Relaxed crystal structures

KClO4 (I41/amd), relaxed in PBE:
{"group": "I4_1/amd", "origin": 2, "cell": {"a": 7.857, "c": 6.923}, "sites": [["K", "4a", 0, 0.75, 0.125], ["Cl", "4b", 0, 0.25, 0.375], ["O", "16h", 0, 0.0988, 0.2513]]}
